Relaxed structures: amorphous Zr0.7Be0.3O1.7 on 4H-SiC

The learned potential PET-MAD made the insulator by melting and quenching. DFT then relaxed each cell, the stacks only partly.

A periodic stack with two interfaces, and hydrogen caps where the channel is cut (Be11C120H24O75Si120Zr26), relaxed in r2SCAN:
376
Lattice="9.2284 5.328 0 -9.2284 5.328 0 0 0 43.4501" pbc="T T T"
Si 0.018 0.027 0.034
Si 4.597 2.657 0.01
Si -3.053 5.34 0.002
Si -1.556 8.021 0.013
Si 1.531 7.984 0.015
Si -1.53 2.655 0.14
C 3.064 1.776 0.62
C -7.678 4.433 0.608
C -4.605 4.436 0.568
C 1.535 4.434 0.591
C -1.524 4.452 0.632
C 4.617 4.455 0.562
C 7.713 4.454 0.644
C -3.082 7.113 0.63
C -0.011 7.107 0.604
C 3.083 7.111 0.59
C 0.02 1.781 0.688
C 6.161 7.083 0.672
Si 0.008 1.775 2.541
Si 3.071 1.775 2.506
Si -4.614 4.439 2.489
Si -1.532 4.446 2.519
Si 1.536 4.435 2.492
Si 4.614 4.445 2.488
Si 7.694 4.445 2.52
Si -3.079 7.105 2.513
Si -0.002 7.103 2.505
Si 3.079 7.105 2.497
Si 6.151 7.094 2.532
Si 1.541 9.765 2.51
C -1.538 0.888 3.142
C 1.538 0.888 3.142
C -6.152 3.552 3.142
C -3.076 3.552 3.142
C 0 3.552 3.142
C 3.076 3.552 3.142
C 6.152 3.552 3.142
C -4.614 6.216 3.142
C -1.538 6.216 3.142
C 1.538 6.216 3.142
C 4.614 6.216 3.142
C 0 8.88 3.142
Si -1.538 0.888 5.036
Si 1.538 0.888 5.036
Si -6.152 3.552 5.036
Si -3.076 3.552 5.036
Si 0 3.552 5.036
Si 3.076 3.552 5.036
Si 6.152 3.552 5.036
Si -4.614 6.216 5.036
Si -1.538 6.216 5.036
Si 1.538 6.216 5.036
Si 4.614 6.216 5.036
Si 0 8.88 5.036
C -3.076 1.776 5.666
C 0 1.776 5.666
C 3.076 1.776 5.666
C -7.69 4.44 5.666
C -4.614 4.44 5.666
C -1.538 4.44 5.666
C 1.538 4.44 5.666
C 4.614 4.44 5.666
C 7.69 4.44 5.666
C -3.076 7.104 5.666
C 0 7.104 5.666
C 3.076 7.104 5.666
Si -3.076 1.776 7.554
Si 0 1.776 7.554
Si 3.076 1.776 7.554
Si -7.69 4.44 7.554
Si -4.614 4.44 7.554
Si -1.538 4.44 7.554
Si 1.538 4.44 7.554
Si 4.614 4.44 7.554
Si 7.69 4.44 7.554
Si -3.076 7.104 7.554
Si 0 7.104 7.554
Si 3.076 7.104 7.554
C 0 0 8.178
C -4.614 2.664 8.178
C -1.538 2.664 8.178
C 1.538 2.664 8.178
C 4.614 2.664 8.178
C -6.152 5.328 8.178
C -3.076 5.328 8.178
C 0 5.328 8.178
C 3.076 5.328 8.178
C 6.152 5.328 8.178
C -1.538 7.992 8.178
C 1.538 7.992 8.178
Si 0 0 10.071
Si -4.614 2.664 10.071
Si -1.538 2.664 10.071
Si 1.538 2.664 10.071
Si 4.614 2.664 10.071
Si -6.152 5.328 10.071
Si -3.076 5.328 10.071
Si 0 5.328 10.071
Si 3.076 5.328 10.071
Si 6.152 5.328 10.071
Si -1.538 7.992 10.071
Si 1.538 7.992 10.071
C -3.076 1.776 10.702
C 0 1.776 10.702
C 3.076 1.776 10.702
C -7.69 4.44 10.702
C -4.614 4.44 10.702
C -1.538 4.44 10.702
C 1.538 4.44 10.702
C 4.614 4.44 10.702
C 7.69 4.44 10.702
C -3.076 7.104 10.702
C 0 7.104 10.702
C 3.076 7.104 10.702
H -3.076 1.776 11.772
H 0 1.776 11.772
H 3.076 1.776 11.772
H -7.69 4.44 11.772
H -4.614 4.44 11.772
H -1.538 4.44 11.772
H 1.538 4.44 11.772
H 4.614 4.44 11.772
H 7.69 4.44 11.772
H -3.076 7.104 11.772
H 0 7.104 11.772
H 3.076 7.104 11.772
H -3.076 1.776 15.632
H 0 1.776 15.632
H 3.076 1.776 15.632
H -7.69 4.44 15.632
H -4.614 4.44 15.632
H -1.538 4.44 15.632
H 1.538 4.44 15.632
H 4.614 4.44 15.632
H 7.69 4.44 15.632
H -3.076 7.104 15.632
H 0 7.104 15.632
H 3.076 7.104 15.632
C -3.076 1.776 16.702
C 0 1.776 16.702
C 3.076 1.776 16.702
C -7.69 4.44 16.702
C -4.614 4.44 16.702
C -1.538 4.44 16.702
C 1.538 4.44 16.702
C 4.614 4.44 16.702
C 7.69 4.44 16.702
C -3.076 7.104 16.702
C 0 7.104 16.702
C 3.076 7.104 16.702
Si 0 0 17.333
Si -4.614 2.664 17.333
Si -1.538 2.664 17.333
Si 1.538 2.664 17.333
Si 4.614 2.664 17.333
Si -6.152 5.328 17.333
Si -3.076 5.328 17.333
Si 0 5.328 17.333
Si 3.076 5.328 17.333
Si 6.152 5.328 17.333
Si -1.538 7.992 17.333
Si 1.538 7.992 17.333
C 0 0 19.227
C -4.614 2.664 19.227
C -1.538 2.664 19.227
C 1.538 2.664 19.227
C 4.614 2.664 19.227
C -6.152 5.328 19.227
C -3.076 5.328 19.227
C 0 5.328 19.227
C 3.076 5.328 19.227
C 6.152 5.328 19.227
C -1.538 7.992 19.227
C 1.538 7.992 19.227
Si -3.076 1.776 19.85
Si 0 1.776 19.85
Si 3.076 1.776 19.85
Si -7.69 4.44 19.85
Si -4.614 4.44 19.85
Si -1.538 4.44 19.85
Si 1.538 4.44 19.85
Si 4.614 4.44 19.85
Si 7.69 4.44 19.85
Si -3.076 7.104 19.85
Si 0 7.104 19.85
Si 3.076 7.104 19.85
C -3.076 1.776 21.738
C 0 1.776 21.738
C 3.076 1.776 21.738
C -7.69 4.44 21.738
C -4.614 4.44 21.738
C -1.538 4.44 21.738
C 1.538 4.44 21.738
C 4.614 4.44 21.738
C 7.69 4.44 21.738
C -3.076 7.104 21.738
C 0 7.104 21.738
C 3.076 7.104 21.738
Si -1.538 0.888 22.369
Si 1.538 0.888 22.369
Si -6.152 3.552 22.369
Si -3.076 3.552 22.369
Si 0 3.552 22.369
Si 3.076 3.552 22.369
Si 6.152 3.552 22.369
Si -4.614 6.216 22.369
Si -1.538 6.216 22.369
Si 1.538 6.216 22.369
Si 4.614 6.216 22.369
Si 0 8.88 22.369
C -1.538 0.888 24.262
C 1.538 0.888 24.262
C -6.152 3.552 24.262
C -3.076 3.552 24.262
C 0 3.552 24.262
C 3.076 3.552 24.262
C 6.152 3.552 24.262
C -4.614 6.216 24.262
C -1.538 6.216 24.262
C 1.538 6.216 24.262
C 4.614 6.216 24.262
C 0 8.88 24.262
Si -3.073 1.774 24.899
Si -0.004 1.774 24.89
Si 3.07 1.776 24.9
Si -7.691 4.441 24.908
Si -4.616 4.441 24.885
Si -1.537 4.444 24.877
Si 1.542 4.43 24.904
Si 4.608 4.436 24.896
Si 7.686 4.443 24.881
Si -3.083 7.102 24.893
Si 0.004 7.106 24.875
Si 3.07 7.096 24.895
C -1.535 4.461 26.749
C 0.002 7.113 26.745
C -3.075 1.775 26.813
C -0.027 1.768 26.772
C 3.048 1.775 26.803
C -7.7 4.446 26.839
C -4.621 4.439 26.761
C 1.539 4.413 26.805
C 4.592 4.427 26.796
C 7.67 4.44 26.762
C -3.102 7.1 26.794
C 3.059 7.084 26.786
Si -1.545 7.982 27.344
Si 4.582 2.648 27.414
Si -1.532 2.707 27.383
Si -6.14 5.338 27.405
Si -3.074 5.316 27.392
Si 0.012 5.342 27.35
Si 3.06 5.314 27.448
Si 6.131 5.311 27.396
Si 9.184 5.332 27.405
Si 1.527 7.977 27.417
Si 4.599 7.987 27.375
Si 1.487 2.633 27.474
O -1.434 2.866 29.02
O 6.024 5.183 29.046
O -3.047 5.262 29.02
O 0.128 5.433 28.966
O -1.473 8.024 28.957
O 4.521 8.044 28.995
O 1.334 2.477 29.097
O 4.45 2.611 29.096
O 3.104 5.273 29.122
O -6.019 5.38 29.086
O 9.041 5.356 29.075
O 1.585 7.981 29.087
Be -5.361 6.652 29.887
Zr -6.053 3.502 30.239
Zr 4.697 4.463 30.298
Zr -0.185 1.797 30.365
Zr -0.874 9.084 30.475
Zr -2.406 4.227 30.592
Zr 1.115 5.931 30.573
O -2.023 2.307 31.35
O -4.357 3.812 31.338
O -2.713 8.997 31.341
O -0.413 4.86 31.444
O -5.25 6.615 31.377
O 0.168 7.684 31.441
O 2.712 7.157 31.458
O 8.895 5.451 31.614
O 2.585 4.638 31.715
O 4.989 5.84 31.777
O 1.071 2.325 31.943
O -6.974 4.477 31.915
O -2.77 5.642 32.037
Be 6.029 7.03 32.195
Be 3.461 5.905 32.3
Be 1.82 3.55 32.58
Zr -4.823 5.268 32.759
Zr -8.115 5.937 33.082
Zr 1.765 8.051 33.165
Zr -1.198 5.615 33.332
Zr -2.825 8.857 33.405
O -3.481 2.258 33.607
O 0.764 6.289 33.629
O 4.558 3.142 33.808
O 3.301 6.35 33.855
O -5.756 3.507 33.961
O -1.23 3.693 33.972
O -6.301 6.232 33.988
Be 4.295 7.549 34.007
O 0.516 9.412 34.045
O -1.814 7.375 34.1
O 1.772 3.589 34.185
Be -2.772 3.41 34.374
O -3.412 4.95 34.421
O 6.926 4.862 34.708
O 0.191 1.246 34.806
Zr 3.394 2.526 35.214
Zr 1.938 5.426 35.213
Zr -0.524 2.932 35.728
Zr -0.577 10.014 35.684
O -2.614 3.081 36.007
O 0.036 5.022 36.001
O 3.274 4.289 36.397
O -4.635 6.873 36.397
Zr -3.67 5.149 36.453
O 1.778 7.005 36.462
Be -2.948 1.705 36.749
O -1.419 1.105 36.89
O -0.815 8.366 36.963
O 4.828 6.593 37.12
O -8.364 4.831 37.206
O 0.764 2.802 37.401
O -4.96 4.048 37.431
O -2.114 5.458 37.626
Zr -0.317 6.473 37.607
Zr 3.09 7.742 37.855
Be 0.189 8.992 38.116
Zr 4.372 4.773 38.307
Zr 0.166 1.07 38.373
Be 1.36 3.828 38.445
O 1.075 7.788 38.827
O 0.604 5.104 38.917
O 2.736 3.529 39.073
Be -4.717 4.308 39.115
O 3.207 6.163 39.148
O 5.234 3.202 39.331
O 6.109 5.585 39.253
O -1.475 7.15 39.404
O -0.378 9.798 39.401
O -3.248 3.59 39.468
O -4.46 5.869 39.459
O -7.363 6.179 39.497
O -6.038 3.618 39.581
O -0.801 1.868 39.867
Zr -2.531 5.524 39.93
Zr -5.742 7.337 40.247
Zr -2.247 9.141 40.23
Zr -2.88 1.876 40.555
Zr -7.632 4.41 40.558
Zr 1.505 6.168 40.551
Be -0.057 1.848 41.323
O 0.13 0.187 41.836
O 1.386 2.523 41.754
O 4.496 2.613 41.831
O 6.352 5.324 41.77
O -6.254 5.385 41.768
O -2.916 5.383 41.831
O 0.063 5.442 41.752
O 2.869 5.42 41.769
O 4.878 7.795 41.811
O 1.481 7.982 41.766
O -1.66 8.16 41.846
O -1.435 2.527 41.966
Si 1.526 2.654 43.401
Si -6.146 5.341 43.423
Si 0.002 5.332 43.406
Si 3.056 5.336 43.402
Si 6.195 5.322 43.428
Si 4.66 7.963 43.416

A periodic stack with two interfaces, and hydrogen caps where the channel is cut (Be11C120H24O75Si120Zr26), relaxed in r2SCAN:
376
Lattice="9.2284 5.328 0 -9.2284 5.328 0 0 0 44.3251" pbc="T T T"
Si -6.101 5.299 0.015
Si 6.175 5.305 0.05
Si -1.503 8.008 0.007
Si 1.608 8.011 0.013
Si 0.001 10.644 0.033
C 1.565 4.432 0.52
C -3.051 1.783 0.552
C 0.025 1.781 0.608
C -4.57 4.441 0.623
C -1.507 4.447 0.609
C 4.633 4.431 0.642
C -7.664 4.45 0.621
C -6.121 7.088 0.605
C -3.05 7.102 0.556
C 0.04 7.115 0.588
C 3.105 7.098 0.634
C -1.52 9.76 0.671
Si -3.074 1.78 2.488
Si 0.005 1.78 2.506
Si -7.684 4.441 2.517
Si -4.604 4.44 2.504
Si -1.534 4.44 2.501
Si 1.542 4.437 2.474
Si 4.615 4.436 2.517
Si -6.147 7.1 2.507
Si -3.074 7.102 2.486
Si 0.009 7.105 2.503
Si 3.082 7.101 2.509
Si -1.536 9.764 2.536
C -1.538 0.888 3.142
C 1.538 0.888 3.142
C -6.152 3.552 3.142
C -3.076 3.552 3.142
C 0 3.552 3.142
C 3.076 3.552 3.142
C 6.152 3.552 3.142
C -4.614 6.216 3.142
C -1.538 6.216 3.142
C 1.538 6.216 3.142
C 4.614 6.216 3.142
C 0 8.88 3.142
Si -1.538 0.888 5.036
Si 1.538 0.888 5.036
Si -6.152 3.552 5.036
Si -3.076 3.552 5.036
Si 0 3.552 5.036
Si 3.076 3.552 5.036
Si 6.152 3.552 5.036
Si -4.614 6.216 5.036
Si -1.538 6.216 5.036
Si 1.538 6.216 5.036
Si 4.614 6.216 5.036
Si 0 8.88 5.036
C -3.076 1.776 5.666
C 0 1.776 5.666
C 3.076 1.776 5.666
C -7.69 4.44 5.666
C -4.614 4.44 5.666
C -1.538 4.44 5.666
C 1.538 4.44 5.666
C 4.614 4.44 5.666
C 7.69 4.44 5.666
C -3.076 7.104 5.666
C 0 7.104 5.666
C 3.076 7.104 5.666
Si -3.076 1.776 7.554
Si 0 1.776 7.554
Si 3.076 1.776 7.554
Si -7.69 4.44 7.554
Si -4.614 4.44 7.554
Si -1.538 4.44 7.554
Si 1.538 4.44 7.554
Si 4.614 4.44 7.554
Si 7.69 4.44 7.554
Si -3.076 7.104 7.554
Si 0 7.104 7.554
Si 3.076 7.104 7.554
C 0 0 8.178
C -4.614 2.664 8.178
C -1.538 2.664 8.178
C 1.538 2.664 8.178
C 4.614 2.664 8.178
C -6.152 5.328 8.178
C -3.076 5.328 8.178
C 0 5.328 8.178
C 3.076 5.328 8.178
C 6.152 5.328 8.178
C -1.538 7.992 8.178
C 1.538 7.992 8.178
Si 0 0 10.071
Si -4.614 2.664 10.071
Si -1.538 2.664 10.071
Si 1.538 2.664 10.071
Si 4.614 2.664 10.071
Si -6.152 5.328 10.071
Si -3.076 5.328 10.071
Si 0 5.328 10.071
Si 3.076 5.328 10.071
Si 6.152 5.328 10.071
Si -1.538 7.992 10.071
Si 1.538 7.992 10.071
C -3.076 1.776 10.702
C 0 1.776 10.702
C 3.076 1.776 10.702
C -7.69 4.44 10.702
C -4.614 4.44 10.702
C -1.538 4.44 10.702
C 1.538 4.44 10.702
C 4.614 4.44 10.702
C 7.69 4.44 10.702
C -3.076 7.104 10.702
C 0 7.104 10.702
C 3.076 7.104 10.702
H -3.076 1.776 11.772
H 0 1.776 11.772
H 3.076 1.776 11.772
H -7.69 4.44 11.772
H -4.614 4.44 11.772
H -1.538 4.44 11.772
H 1.538 4.44 11.772
H 4.614 4.44 11.772
H 7.69 4.44 11.772
H -3.076 7.104 11.772
H 0 7.104 11.772
H 3.076 7.104 11.772
H -3.076 1.776 15.632
H 0 1.776 15.632
H 3.076 1.776 15.632
H -7.69 4.44 15.632
H -4.614 4.44 15.632
H -1.538 4.44 15.632
H 1.538 4.44 15.632
H 4.614 4.44 15.632
H 7.69 4.44 15.632
H -3.076 7.104 15.632
H 0 7.104 15.632
H 3.076 7.104 15.632
C -3.076 1.776 16.702
C 0 1.776 16.702
C 3.076 1.776 16.702
C -7.69 4.44 16.702
C -4.614 4.44 16.702
C -1.538 4.44 16.702
C 1.538 4.44 16.702
C 4.614 4.44 16.702
C 7.69 4.44 16.702
C -3.076 7.104 16.702
C 0 7.104 16.702
C 3.076 7.104 16.702
Si 0 0 17.333
Si -4.614 2.664 17.333
Si -1.538 2.664 17.333
Si 1.538 2.664 17.333
Si 4.614 2.664 17.333
Si -6.152 5.328 17.333
Si -3.076 5.328 17.333
Si 0 5.328 17.333
Si 3.076 5.328 17.333
Si 6.152 5.328 17.333
Si -1.538 7.992 17.333
Si 1.538 7.992 17.333
C 0 0 19.227
C -4.614 2.664 19.227
C -1.538 2.664 19.227
C 1.538 2.664 19.227
C 4.614 2.664 19.227
C -6.152 5.328 19.227
C -3.076 5.328 19.227
C 0 5.328 19.227
C 3.076 5.328 19.227
C 6.152 5.328 19.227
C -1.538 7.992 19.227
C 1.538 7.992 19.227
Si -3.076 1.776 19.85
Si 0 1.776 19.85
Si 3.076 1.776 19.85
Si -7.69 4.44 19.85
Si -4.614 4.44 19.85
Si -1.538 4.44 19.85
Si 1.538 4.44 19.85
Si 4.614 4.44 19.85
Si 7.69 4.44 19.85
Si -3.076 7.104 19.85
Si 0 7.104 19.85
Si 3.076 7.104 19.85
C -3.076 1.776 21.738
C 0 1.776 21.738
C 3.076 1.776 21.738
C -7.69 4.44 21.738
C -4.614 4.44 21.738
C -1.538 4.44 21.738
C 1.538 4.44 21.738
C 4.614 4.44 21.738
C 7.69 4.44 21.738
C -3.076 7.104 21.738
C 0 7.104 21.738
C 3.076 7.104 21.738
Si -1.538 0.888 22.369
Si 1.538 0.888 22.369
Si -6.152 3.552 22.369
Si -3.076 3.552 22.369
Si 0 3.552 22.369
Si 3.076 3.552 22.369
Si 6.152 3.552 22.369
Si -4.614 6.216 22.369
Si -1.538 6.216 22.369
Si 1.538 6.216 22.369
Si 4.614 6.216 22.369
Si 0 8.88 22.369
C -1.538 0.888 24.262
C 1.538 0.888 24.262
C -6.152 3.552 24.262
C -3.076 3.552 24.262
C 0 3.552 24.262
C 3.076 3.552 24.262
C 6.152 3.552 24.262
C -4.614 6.216 24.262
C -1.538 6.216 24.262
C 1.538 6.216 24.262
C 4.614 6.216 24.262
C 0 8.88 24.262
Si -3.079 1.78 24.913
Si -0.004 1.779 24.896
Si 3.069 1.774 24.878
Si -4.616 4.438 24.886
Si -1.547 4.44 24.92
Si 1.537 4.44 24.9
Si 4.614 4.434 24.885
Si -3.08 7.099 24.877
Si -0.005 7.105 24.931
Si 3.073 7.107 24.933
Si -1.549 9.759 24.909
Si 1.532 9.769 24.89
C -3.114 7.087 26.728
C -0.025 1.782 26.796
C 3.039 1.768 26.761
C -4.638 4.435 26.767
C -1.577 4.442 26.849
C 1.521 4.439 26.788
C 4.592 4.42 26.762
C 7.642 4.42 26.819
C 6.132 7.112 26.836
C 1.502 9.78 26.784
C -0.028 7.109 26.855
C 3.059 7.115 26.881
Si 1.521 2.665 27.406
Si -6.173 5.325 27.351
Si -0.013 5.322 27.441
Si 3.062 5.302 27.434
Si 6.097 5.318 27.398
Si 9.17 5.324 27.373
Si -3.135 5.358 27.427
Si -4.64 7.955 27.354
Si -4.621 2.697 27.479
Si -1.548 2.66 27.466
Si -1.624 7.945 27.494
Si 1.496 8.019 27.488
O 3.211 5.145 29.046
O -6.097 5.251 29.037
O 9.105 5.327 29.034
O -4.669 7.801 28.996
O -1.459 2.576 29.146
O 1.563 2.64 29.064
O -4.531 2.99 29.129
O 0.014 5.159 29.061
O 5.947 5.382 29.068
O -3.401 5.481 29.08
O -1.915 7.785 29.065
O 1.465 8.272 29.112
Be -4.663 4.64 29.639
Be 4.554 4.979 29.749
Be -3.164 7.09 29.742
Zr -7.735 4.596 30.232
Zr 3.047 2.735 30.478
Zr -0.369 3.86 30.48
Zr 7.496 5.983 30.505
Be -4.295 2.77 30.682
O 4.368 4.128 31.001
O -4.815 4.172 31.252
O -3.475 7.215 31.341
O 7.054 4.292 31.424
O 0.061 0.198 31.46
O -1.569 5.002 31.519
O -6.591 6.322 31.537
O 5.72 7.04 31.458
O 1.309 3.379 31.648
O -1.103 2.276 31.84
Be 5.649 3.51 31.793
O 1.667 9.028 32.054
Zr -2.602 5.997 32.832
Zr -5.987 4.882 32.872
Zr -0.493 9.421 32.905
Zr 0.622 2.091 33.161
O 5.105 3.833 33.332
Zr -2.686 2.095 33.358
O -1.748 7.835 33.413
O 7.537 5.474 33.672
O -3.274 4.008 33.941
O -8.016 5.597 33.881
O -4.821 6.321 33.881
Be 6.145 4.742 34.195
O -1.046 5.662 34.238
O -0.925 2.765 34.315
O 1.967 3.057 34.613
O 5.498 6.242 34.723
Zr 4.166 2.904 34.806
O -6.233 4.177 34.881
O 0.227 8.75 34.853
Be 1.437 9.699 34.87
O 6.184 3.783 35.528
Zr -1.348 7.464 35.469
Zr -1.744 4.316 35.63
O -2.911 6.117 35.809
Zr -4.746 5.064 36.077
O 3.566 4.294 36.315
Zr 1.432 4.034 36.461
O -0.227 5.737 36.61
O -5.196 7.009 36.589
Zr 5.423 5.548 36.661
O -3.377 3.779 36.846
O -0.457 3.196 36.855
O 4.147 6.933 37.462
O 7.126 6.101 37.622
O -1.184 8.079 37.563
Be 2.665 6.79 37.663
O 1.796 2.708 37.895
O -5.712 4.553 37.883
O -8.805 5.367 37.935
O 1.689 7.923 37.948
O 1.911 5.432 38.004
O 5.534 4.054 38.159
Zr 3.923 2.822 38.302
Zr -0.239 1.885 38.386
Zr 0.069 6.741 38.453
Zr 7.522 4.379 38.857
Zr -4.479 3.097 38.953
Zr -7.421 4.408 39.028
Be 2.198 5.12 39.55
O -4.925 6.872 39.736
O -2.946 3.889 39.813
O 0.06 8.637 39.904
O -1.076 0.706 39.991
O 3.263 4.092 39.989
O -0.243 3.174 40.114
O -1.078 6.153 40.129
O 4.799 6.681 40.051
O -7.591 6.205 40.347
O 1.489 6.266 40.251
O -5.971 3.707 40.377
O 6.45 4.012 40.577
Zr -1.675 4.485 41.167
Zr 4.669 5.149 41.178
Zr -5.909 6.852 41.437
Zr -0.021 1.551 41.467
Zr 0.278 7.232 41.481
Be -5.9 3.546 41.965
Be -2.197 9.313 41.987
O 1.645 2.398 42.611
O 4.511 2.672 42.641
O -1.34 2.78 42.625
O -2.921 5.224 42.614
O -0.092 5.484 42.62
O -4.766 2.769 42.67
O 6.216 5.108 42.734
O -6.026 5.186 42.657
O 9.097 5.323 42.731
O 3.326 5.369 42.66
O -1.408 8.143 42.661
O 1.714 8.108 42.67
Si -3.037 5.309 44.244
Si 1.581 2.628 44.275
Si -4.61 2.676 44.267
Si -1.498 2.687 44.292
Si 4.628 2.674 44.294
Si 0.012 5.339 44.275
Si 3.136 5.34 44.274
